Relaxed surfaces of Zr2RhB6 (Pbam)

Miller indices refer to the conventional cell with roughly a = 9.0 Å, b = 11.3 Å, c = 3.5 Å. A slab's termination, or an adsorbate's site, needn't be the most stable one. Unless it was free, the lattice is the bulk crystal's, which may come from another functional.

A (041) slab (120 B, 20 Rh and 40 Zr atoms), relaxed in r2SCAN:
180
Lattice="9.018 0 0 0 17.8449 0 0 0 25.0958" pbc="T T F"
B 6.785 5.268 7.633
B 6.742 14.19 7.633
B 7.791 0.882 7.699
B 5.736 9.805 7.699
B 8.401 5.367 7.783
B 5.126 14.29 7.783
B 4.64 1.064 7.888
Rh 7.75 3.277 7.85
B 8.887 9.986 7.888
Rh 5.777 12.199 7.85
B 6.261 1.418 8.007
B 3.608 5.587 8.03
Zr 7.403 7.75 8.046
B 7.266 10.34 8.007
B 0.901 14.51 8.03
Zr 6.124 16.672 8.046
Zr 4.966 3.543 8.073
Zr 8.561 12.465 8.073
B 1.827 1.26 8.179
Zr 4.011 8.091 8.17
B 2.682 10.182 8.179
Zr 0.498 17.013 8.17
B 0.209 1.625 8.28
B 5.374 5.992 8.28
B 4.3 10.547 8.28
B 8.153 14.915 8.28
B 3.299 1.871 8.643
Zr 1.6 3.905 8.619
B 0.514 6.324 8.602
Rh 1.304 8.53 8.649
B 1.21 10.794 8.643
Zr 2.909 12.827 8.619
B 3.995 15.247 8.602
Rh 3.205 17.453 8.649
B 2.272 6.371 8.732
B 2.237 15.293 8.732
B 6.724 2.554 9.627
B 6.803 11.477 9.627
B 5.69 7.102 9.706
B 7.837 16.024 9.706
B 8.558 2.654 9.767
B 4.969 11.576 9.767
Rh 7.773 0.575 9.969
B 8.841 7.325 10.004
Rh 5.754 9.498 9.969
B 4.686 16.247 10.004
B 3.564 2.935 10.082
Zr 7.385 5.078 10.141
B 0.945 11.858 10.082
Zr 6.142 14 10.141
B 2.682 7.53 10.228
B 1.827 16.453 10.228
Zr 5.014 0.864 10.333
Zr 8.513 9.786 10.333
Zr 4.014 5.388 10.392
B 7.197 7.646 10.447
Zr 0.495 14.311 10.392
B 6.33 16.568 10.447
B 5.44 3.343 10.553
B 4.311 7.859 10.644
B 8.087 12.265 10.553
B 0.198 16.781 10.644
Zr 1.619 1.145 10.738
Zr 2.89 10.067 10.738
Rh 1.286 5.758 10.842
Rh 3.223 14.681 10.842
B 0.465 3.593 10.877
B 4.044 12.515 10.877
B 2.282 3.684 11.018
B 1.2 8.058 10.957
B 2.227 12.606 11.018
B 3.309 16.981 10.957
B 5.703 4.414 11.942
B 6.78 8.803 11.867
B 7.824 13.337 11.942
B 6.747 17.726 11.867
B 4.969 8.916 11.999
B 8.558 17.838 11.999
Rh 5.77 6.773 12.105
Rh 7.757 15.695 12.105
Zr 7.409 2.413 12.213
B 8.824 4.625 12.218
Zr 6.118 11.335 12.213
B 4.703 13.547 12.218
B 3.547 0.23 12.309
B 0.962 9.152 12.309
B 2.682 4.833 12.445
B 1.827 13.755 12.445
Zr 8.517 7.109 12.53
Zr 5.01 16.032 12.53
Zr 4.008 2.701 12.565
Zr 0.501 11.623 12.565
B 7.191 4.977 12.65
B 6.336 13.899 12.65
B 5.471 0.658 12.787
B 8.056 9.58 12.787
B 4.315 5.185 12.878
Zr 2.9 7.397 12.882
B 0.194 14.107 12.878
Zr 1.609 16.32 12.882
Rh 1.261 3.037 12.99
Rh 3.248 11.96 12.99
B 0.46 0.894 13.097
B 4.049 9.817 13.097
B 2.271 1.007 13.228
B 1.194 5.396 13.154
B 2.238 9.929 13.228
B 3.315 14.318 13.154
B 5.709 1.752 14.139
B 6.791 6.126 14.078
B 7.818 10.674 14.139
B 6.736 15.048 14.078
B 4.974 6.217 14.219
B 8.553 15.14 14.219
Rh 5.795 4.052 14.254
Rh 7.732 12.974 14.254
Zr 6.128 8.665 14.358
Zr 7.399 17.588 14.358
B 8.82 1.951 14.451
B 0.931 6.467 14.543
B 4.707 10.874 14.451
B 3.578 15.39 14.543
B 2.688 2.164 14.649
B 1.821 11.086 14.649
Zr 8.523 4.422 14.704
Zr 5.004 13.344 14.704
Zr 4.004 0.024 14.763
Zr 0.505 8.946 14.763
B 7.191 2.279 14.867
B 6.336 11.202 14.867
Zr 2.876 4.732 14.955
B 8.073 6.875 15.014
Zr 1.633 13.654 14.955
B 5.454 15.797 15.014
Rh 1.245 0.312 15.127
B 4.332 2.485 15.092
Rh 3.264 9.235 15.127
B 0.177 11.408 15.092
B 4.049 7.156 15.328
B 0.46 16.079 15.328
B 1.181 2.708 15.39
B 3.328 11.631 15.39
B 2.215 7.256 15.469
B 2.294 16.178 15.469
Rh 5.813 1.279 16.447
B 6.781 3.439 16.364
Rh 7.714 10.202 16.447
B 6.746 12.362 16.364
B 5.023 3.486 16.494
Zr 6.109 5.905 16.476
B 7.808 7.939 16.453
B 8.504 12.408 16.494
Zr 7.418 14.827 16.476
B 5.719 16.861 16.453
B 0.865 3.817 16.816
B 4.718 8.185 16.815
B 3.644 12.74 16.816
B 8.809 17.107 16.815
Zr 8.52 1.719 16.926
B 6.336 8.55 16.917
Zr 5.007 10.642 16.926
B 7.191 17.473 16.917
Zr 2.894 2.06 17.05
Zr 0.457 6.267 17.023
Zr 1.615 10.983 17.05
Zr 4.052 15.189 17.023
B 8.117 4.223 17.066
B 1.752 8.392 17.089
B 5.41 13.145 17.066
B 2.757 17.314 17.089
Rh 3.241 6.533 17.246
B 0.131 8.746 17.207
Rh 1.268 15.455 17.246
B 4.378 17.668 17.207
B 3.892 4.443 17.313
B 0.617 13.365 17.313
B 1.227 0.005 17.396
B 3.282 8.928 17.396
B 2.276 4.542 17.463
B 2.233 13.465 17.463

A (311) slab (120 B, 20 Rh and 40 Zr atoms), relaxed in r2SCAN:
180
Lattice="11.8022 0 0 -3.0358 13.4014 0 0 0 25.4236" pbc="T T F"
Zr 0.912 8.597 7.617
B -0.657 10.515 7.563
B 0.896 11.069 7.642
B 1.595 1.461 7.769
B 0.902 6.092 7.778
Rh -0.571 12.691 7.837
B 7.516 8.677 7.94
B 10.127 4.797 7.963
B 2.424 6.573 7.971
B 6.08 7.921 8.007
B 10.616 0.036 8.068
B 7.241 3.465 8.118
B 4.727 12.201 8.063
B 0.446 0.249 8.188
B 4.577 2.339 8.23
Zr 11.183 2.49 8.162
Zr 2.428 3.888 8.233
Rh 5.937 10.111 8.186
Zr 8.388 1.177 8.328
B 3.207 1.406 8.338
B 8.901 3.699 8.345
Zr 7.815 6.09 8.341
B -0.01 4.825 8.381
B 6.405 12.315 8.397
Rh -1.085 6.816 8.467
B -1.264 9.174 8.468
Zr 8.692 11.042 8.491
B 9.006 8.365 8.643
Zr 2.302 13.156 8.635
B 6.196 2.205 8.67
B 2.155 10.443 8.65
Rh 5.337 4.313 8.778
B 3.757 5.986 8.83
B 5.405 6.609 8.836
Zr 3.772 8.49 8.832
B 3.822 10.995 8.77
B -1.74 12.911 9.695
B 3.036 0.182 9.766
B 0.569 3.906 9.845
B -0.114 8.508 9.832
Zr -0.038 11.019 9.898
Rh 1.433 1.77 9.992
B 1.539 9.053 9.994
B 6.553 11.155 9.994
B 6.719 1.258 10.141
B 9.125 7.21 10.104
B 4.959 10.353 10.131
B 9.613 2.434 10.196
B 3.586 4.739 10.273
B 6.268 5.87 10.269
Zr 1.385 6.4 10.313
Rh 4.849 12.611 10.298
Zr 10.14 4.933 10.432
Zr 6.813 8.493 10.5
Zr 7.384 3.651 10.572
Zr 10.713 0.12 10.663
B -0.557 2.704 10.653
B 2.172 3.85 10.679
Rh -2.11 9.346 10.679
B 8.426 1.359 10.829
Zr 4.322 2.237 10.822
B 7.935 6.107 10.801
B -0.965 7.313 10.771
B -2.281 11.671 10.788
B 7.94 10.85 10.937
B 1.164 12.951 10.93
Rh 4.29 6.813 11.006
B 5.854 0.085 11.102
B 5.149 4.683 11.084
Zr 2.738 10.975 11.098
B 2.696 8.442 11.164
B 4.425 9.112 11.202
B 0.298 1.91 11.965
B 2.024 2.594 12.014
Zr 1.987 0.057 12.063
B -0.424 6.362 12.105
B -1.129 10.965 12.099
B 8.586 0.177 12.247
Rh 0.444 4.222 12.172
B 0.534 11.489 12.255
B 5.681 3.723 12.414
B 8.575 4.928 12.387
B 8.1 9.666 12.351
B 3.954 12.788 12.39
Rh 6.863 1.679 12.477
B 2.541 7.2 12.499
B 5.282 8.332 12.525
Zr 0.381 8.814 12.458
Zr 9.154 7.394 12.634
Zr 5.791 10.94 12.589
Zr 9.718 2.546 12.835
Zr 6.355 6.092 12.79
B 10.227 5.154 12.899
B 1.165 6.286 12.925
Rh 8.646 11.808 12.946
B 11.555 0.698 13.034
Zr 3.325 4.673 12.965
B 6.934 8.558 13.037
B -1.974 9.764 13.009
B 7.409 3.821 13.073
B 3.173 1.997 13.168
B 6.923 13.31 13.177
B 4.836 2.522 13.324
B 4.131 7.125 13.319
Rh 3.263 9.264 13.252
Zr 4.756 0.028 13.36
B 1.683 10.892 13.409
B 3.409 11.576 13.459
B -0.718 4.375 14.222
B 0.889 0 14.322
Zr 0.969 2.512 14.325
B 1.011 5.044 14.259
B -1.442 8.803 14.34
Rh -0.583 6.673 14.417
B 2.543 0.535 14.493
B 7.569 2.636 14.487
B 5.987 1.816 14.635
B 7.574 7.38 14.623
Zr -0.615 11.249 14.601
B 7.082 12.127 14.595
Rh 5.817 4.14 14.744
B 4.671 6.173 14.653
B 1.535 9.636 14.744
B 4.264 10.782 14.771
Zr 4.796 13.366 14.76
Zr 8.696 4.993 14.924
Zr 8.125 9.835 14.852
Zr 5.369 8.553 14.992
Rh 10.66 0.875 15.126
Zr 2.322 7.086 15.11
B 9.241 7.617 15.155
B 0.121 8.747 15.15
B 5.896 11.052 15.228
B 10.55 3.133 15.292
B 6.384 6.277 15.319
B 8.79 12.228 15.283
B 8.956 2.332 15.43
B 2.168 4.433 15.43
Rh 2.274 11.716 15.432
Zr 3.744 2.468 15.525
B 3.821 4.978 15.591
B 3.138 9.58 15.579
B 5.447 0.576 15.729
B 0.671 13.305 15.658
Zr -0.065 4.996 16.592
B 10.104 6.877 16.588
B -0.05 7.5 16.594
Rh -1.631 9.173 16.645
B -0.115 2.491 16.653
Zr 1.405 0.331 16.788
B 1.552 3.043 16.773
B 6.503 5.121 16.781
B -2.49 11.281 16.754
Zr 6.817 2.444 16.933
B 9.104 1.171 17.026
B 4.97 4.313 16.955
Rh 4.792 6.67 16.957
B 3.717 8.662 17.043
Zr 7.694 7.396 17.083
B 6.608 9.787 17.078
B 0.5 12.081 17.086
Zr 7.121 12.309 17.095
Rh 9.572 3.375 17.238
Zr 1.278 9.598 17.191
B -0.871 11.148 17.193
B 3.261 13.237 17.236
B 8.268 10.021 17.305
Zr 4.326 10.996 17.262
B 7.929 0.049 17.355
B 10.782 1.286 17.361
B 9.429 5.565 17.417
B 7.993 4.809 17.484
B 1.283 6.914 17.453
B 5.382 8.689 17.46
Rh 4.277 0.795 17.587
B 2.805 7.395 17.646
B 2.112 12.025 17.655
B 2.811 2.417 17.781
Zr 2.795 4.89 17.807
B 4.364 2.972 17.86

A (231) slab (120 B, 20 Rh and 40 Zr atoms), relaxed in r2SCAN:
180
Lattice="11.3621 0 0 -5.0552 13.9665 0 0 0 25.3029" pbc="T T F"
B 2.616 4.059 7.559
B 1.622 5.367 7.595
Zr 4.007 6.077 7.62
B 10.022 2.018 7.741
B 2.028 12.401 7.739
Rh 0.5 3.478 7.794
B 6.471 6.806 7.853
B 5.518 8.118 7.922
B -0.66 8.763 7.892
B 3.136 11.256 7.926
Rh 1.083 10.439 7.992
B -2.555 11.39 7.985
B 5.393 1.067 8.061
B 8.382 4.713 8.099
B -1.268 10.319 8.108
B 0.107 1.242 8.237
Zr 7.591 2.327 8.162
B 9.664 3.651 8.215
Zr 8.014 8.786 8.213
Zr -0.427 12.724 8.158
Zr 4.482 13.49 8.191
B -4.238 13.705 8.176
B 1.751 13.941 8.385
B 4.052 3.852 8.497
Zr -0.829 6.145 8.53
B 7.961 6.29 8.515
Zr 2.82 1.543 8.583
Rh 6.245 4.76 8.613
B 1.811 6.774 8.562
B 0.773 8.211 8.607
B 5.183 2.595 8.729
Zr 3.247 8.882 8.747
B 5.647 9.611 8.692
Rh 6.761 11.632 8.737
B -2.794 12.97 8.674
B 4.554 10.99 8.798
B 0.555 2.347 9.681
B -0.58 3.825 9.698
B 7.874 0.436 9.802
B -0.118 10.798 9.773
Zr 1.876 4.526 9.869
B 4.335 5.172 9.877
Rh 9.701 1.834 9.959
B 3.312 6.603 9.951
B 8.618 7.12 9.952
B 1.08 9.534 9.986
Rh -1.021 8.747 10.115
B 6.768 9.753 10.144
B -1.778 13.464 10.135
B 6.285 3.093 10.187
B 5.025 12.118 10.226
Zr 5.895 7.208 10.314
Zr 2.326 11.866 10.292
Zr 5.462 0.701 10.442
Zr -2.505 11.072 10.449
B 8.052 8.688 10.625
B 4.256 13.604 10.623
B 7.56 2.043 10.661
Zr 8.421 4.524 10.711
B -0.303 12.296 10.662
Zr -4.425 13.883 10.739
B 1.875 2.23 10.814
Rh 4.065 3.121 10.83
B -0.358 5.158 10.835
B 5.765 4.667 10.868
B 3.059 0.98 11.023
B -1.352 6.6 10.957
Zr 1.091 7.23 10.999
Rh 4.603 9.962 10.951
B 6.421 11.336 11.022
B 3.519 7.926 11.07
B 2.399 9.404 11.098
B 9.826 0.754 11.949
B 8.712 2.229 11.98
Zr -0.234 2.92 12.037
B 2.21 3.552 12.125
B -2.194 9.171 12.052
B 0.72 12.77 12.06
Rh 7.609 0.214 12.158
B 1.207 4.998 12.211
B 6.474 5.492 12.187
B -1.008 7.914 12.25
Rh 8.183 7.079 12.271
B 4.162 1.471 12.441
Zr 3.81 5.616 12.447
B 4.658 8.098 12.38
Zr 0.228 10.23 12.415
B -3.916 11.848 12.383
B 2.903 10.51 12.452
Zr -1.697 13.05 12.636
Zr 6.753 9.456 12.667
B 5.452 0.442 12.923
Zr 6.3 2.924 12.856
B 5.948 7.069 12.862
B -2.391 10.659 12.92
B 2.153 11.996 12.851
Zr 4.827 12.277 12.888
Rh 1.927 1.462 13.031
B 11.119 0.626 13.053
B 3.636 3.048 13.116
B 8.903 3.542 13.092
Rh 2.502 8.327 13.145
B 7.9 4.988 13.178
B 4.335 9.737 13.242
Zr -1.017 5.62 13.266
B 1.398 6.311 13.323
B -4.112 13.336 13.251
B 0.285 7.786 13.354
B 6.592 0.614 14.233
B 2.656 13.102 14.205
Zr 9.019 1.31 14.304
B 0.1 1.94 14.346
B 7.051 7.56 14.28
B -1.365 11.171 14.281
B 4.345 3.873 14.435
Rh 0.452 12.544 14.352
B -0.894 3.382 14.468
Rh 6.046 5.419 14.472
B 8.236 6.31 14.489
Zr 1.69 4.016 14.592
B 2.551 6.498 14.642
Zr -1.882 8.624 14.564
B 5.359 10.211 14.641
B 0.799 8.903 14.68
B -2.997 13.819 14.678
Zr 4.648 7.839 14.861
Zr -3.802 11.434 14.854
Zr 4.215 1.332 14.988
Zr 2.729 10.64 15.011
B 3.825 5.447 15.116
B 0.03 10.388 15.076
B 6.833 9.043 15.168
B -1.713 12.754 15.159
Rh 6.076 13.76 15.188
Rh 0.41 6.706 15.344
B 3.976 12.972 15.317
B 1.493 1.42 15.351
B 6.799 1.937 15.352
B 5.776 3.368 15.425
Zr 8.234 4.014 15.433
B 2.237 8.104 15.501
B 5.173 11.709 15.53
B -0.672 4.715 15.605
B -1.807 6.194 15.622
B 0.502 11.517 16.504
B 4.927 5.945 16.573
B 7.849 9.537 16.628
Rh -1.706 10.874 16.566
B -0.591 12.895 16.611
Zr 1.808 13.624 16.556
B 9.337 0.329 16.696
B 8.299 1.766 16.741
Rh 3.866 3.781 16.69
Zr 7.29 6.997 16.72
B 2.15 2.25 16.788
Zr -0.423 2.395 16.773
B 6.059 4.688 16.806
B 3.304 8.566 16.918
B 0.447 4.89 17.088
Zr 2.519 6.213 17.141
B -1.359 7.298 17.066
B -2.069 8.801 17.127
Zr 0.573 9.017 17.111
Zr 5.482 9.783 17.145
Zr -2.958 13.72 17.09
B 1.729 3.827 17.203
B 4.717 7.473 17.242
B 6.323 12.187 17.195
B -3.752 11.116 17.318
Rh 3.972 12.068 17.311
B 4.593 0.422 17.381
B 1.919 11.251 17.377
B 5.715 13.744 17.411
B 3.639 1.734 17.45
Rh -1.752 5.062 17.509
B 0.089 6.522 17.562
B 3.027 10.106 17.564
Zr 6.103 2.463 17.683
B 8.488 3.173 17.708
B 7.495 4.481 17.744

A (021) slab (96 B, 16 Rh and 32 Zr atoms), relaxed in r2SCAN:
144
Lattice="9.018 0 0 0 13.2334 0 0 0 26.9111" pbc="T T F"
B 2.72 1.394 7.686
B 1.789 8.01 7.686
B 4.267 1.861 7.964
B 0.242 8.478 7.964
B 1.323 2.132 8.093
B 3.186 8.749 8.093
Zr 5.986 5.481 8.341
Zr 0.524 6.059 8.317
Zr 7.541 12.098 8.341
Zr 3.985 12.676 8.317
B 4.989 3.277 8.581
B 8.538 9.894 8.581
Rh 1.312 0.052 8.656
B 6.689 3.21 8.707
Rh 3.197 6.669 8.656
B 6.838 9.826 8.707
B 0.909 3.593 8.851
B 3.6 10.21 8.851
B 8.044 4.147 9.123
B 5.483 10.764 9.123
B 3.975 4.532 9.278
B 0.534 11.149 9.278
Rh 5.807 1.297 9.382
B 2.235 4.638 9.405
Rh 7.72 7.914 9.382
B 2.274 11.255 9.405
Zr 8.509 1.774 9.692
Zr 5.018 8.39 9.692
B 7.806 5.652 10.034
B 5.721 12.269 10.034
Zr 2.941 2.189 10.118
Zr 1.568 8.806 10.118
B 4.673 5.933 10.27
B 8.854 12.55 10.27
B 1.809 6.199 10.422
B 2.7 12.816 10.422
B 6.321 6.436 10.549
B 7.206 13.053 10.549
B 4.335 0.058 10.693
B 0.174 6.675 10.693
B 1.212 0.349 10.905
B 3.297 6.966 10.905
Zr 6.092 3.817 11.095
Zr 7.435 10.433 11.095
Zr 0.481 4.235 11.232
Zr 4.028 10.852 11.232
B 6.784 1.349 11.508
B 6.743 7.965 11.508
B 4.986 1.498 11.587
Rh 3.2 4.761 11.592
B 8.541 8.115 11.587
Rh 1.309 11.378 11.592
B 0.933 1.835 11.799
B 3.576 8.451 11.799
B 8.075 2.37 12.128
B 5.452 8.987 12.128
B 4.044 2.715 12.356
B 2.233 2.848 12.444
Rh 7.722 6.097 12.378
B 0.465 9.331 12.356
B 2.276 9.464 12.444
Rh 5.805 12.713 12.378
Zr 5 6.583 12.704
Zr 8.527 13.2 12.704
Zr 2.944 0.358 12.977
B 7.802 3.845 13.041
Zr 1.565 6.975 12.977
B 5.725 10.461 13.041
B 4.686 4.135 13.248
B 8.841 10.751 13.248
B 1.809 4.417 13.39
B 2.7 11.034 13.39
B 6.318 4.603 13.521
B 7.209 11.22 13.521
B 0.177 4.886 13.663
B 4.332 11.502 13.663
Zr 6.074 2.045 13.934
B 3.293 5.176 13.87
Zr 7.453 8.662 13.934
B 1.216 11.792 13.87
Zr 0.491 2.437 14.207
Zr 4.018 9.054 14.207
Rh 3.213 2.923 14.533
B 6.742 6.173 14.468
Rh 1.296 9.54 14.533
B 6.785 12.789 14.468
B 8.553 6.305 14.555
B 4.974 12.922 14.555
B 0.943 0.033 14.783
B 3.566 6.65 14.783
B 8.085 0.569 15.112
B 5.442 7.185 15.112
B 4.032 0.905 15.324
Rh 7.709 4.259 15.319
B 0.477 7.522 15.324
Rh 5.818 10.875 15.319
B 2.234 1.055 15.403
B 2.275 7.672 15.403
Zr 4.99 4.785 15.679
Zr 8.537 11.402 15.679
Zr 1.583 5.203 15.816
Zr 2.926 11.82 15.816
B 7.806 2.054 16.007
B 5.721 8.671 16.007
B 4.683 2.345 16.218
B 8.844 8.962 16.218
B 1.812 2.584 16.362
B 2.697 9.201 16.362
B 6.318 2.821 16.489
B 7.209 9.437 16.489
B 0.164 3.087 16.641
B 4.345 9.704 16.641
Zr 6.077 0.214 16.793
Zr 7.45 6.831 16.793
B 3.297 3.368 16.877
B 1.212 9.985 16.877
Zr 0.509 0.63 17.219
Zr 4 7.246 17.219
Rh 3.211 1.106 17.529
B 6.744 4.382 17.506
Rh 1.298 7.723 17.529
B 6.783 10.999 17.506
B 8.484 4.488 17.634
B 5.043 11.105 17.634
B 3.535 4.873 17.788
B 0.974 11.49 17.788
B 5.418 5.427 18.06
B 8.109 12.043 18.06
B 2.18 5.811 18.204
B 2.329 12.427 18.204
Rh 7.706 2.351 18.255
B 0.48 5.743 18.331
Rh 5.821 8.968 18.255
B 4.029 12.36 18.331
Zr 5.033 2.961 18.594
Zr 1.477 3.539 18.57
Zr 8.494 9.577 18.594
Zr 3.032 10.156 18.57
B 7.695 0.271 18.818
B 5.832 6.888 18.818
B 4.751 0.542 18.947
B 8.776 7.159 18.947
B 6.298 1.01 19.225
B 7.229 7.626 19.225
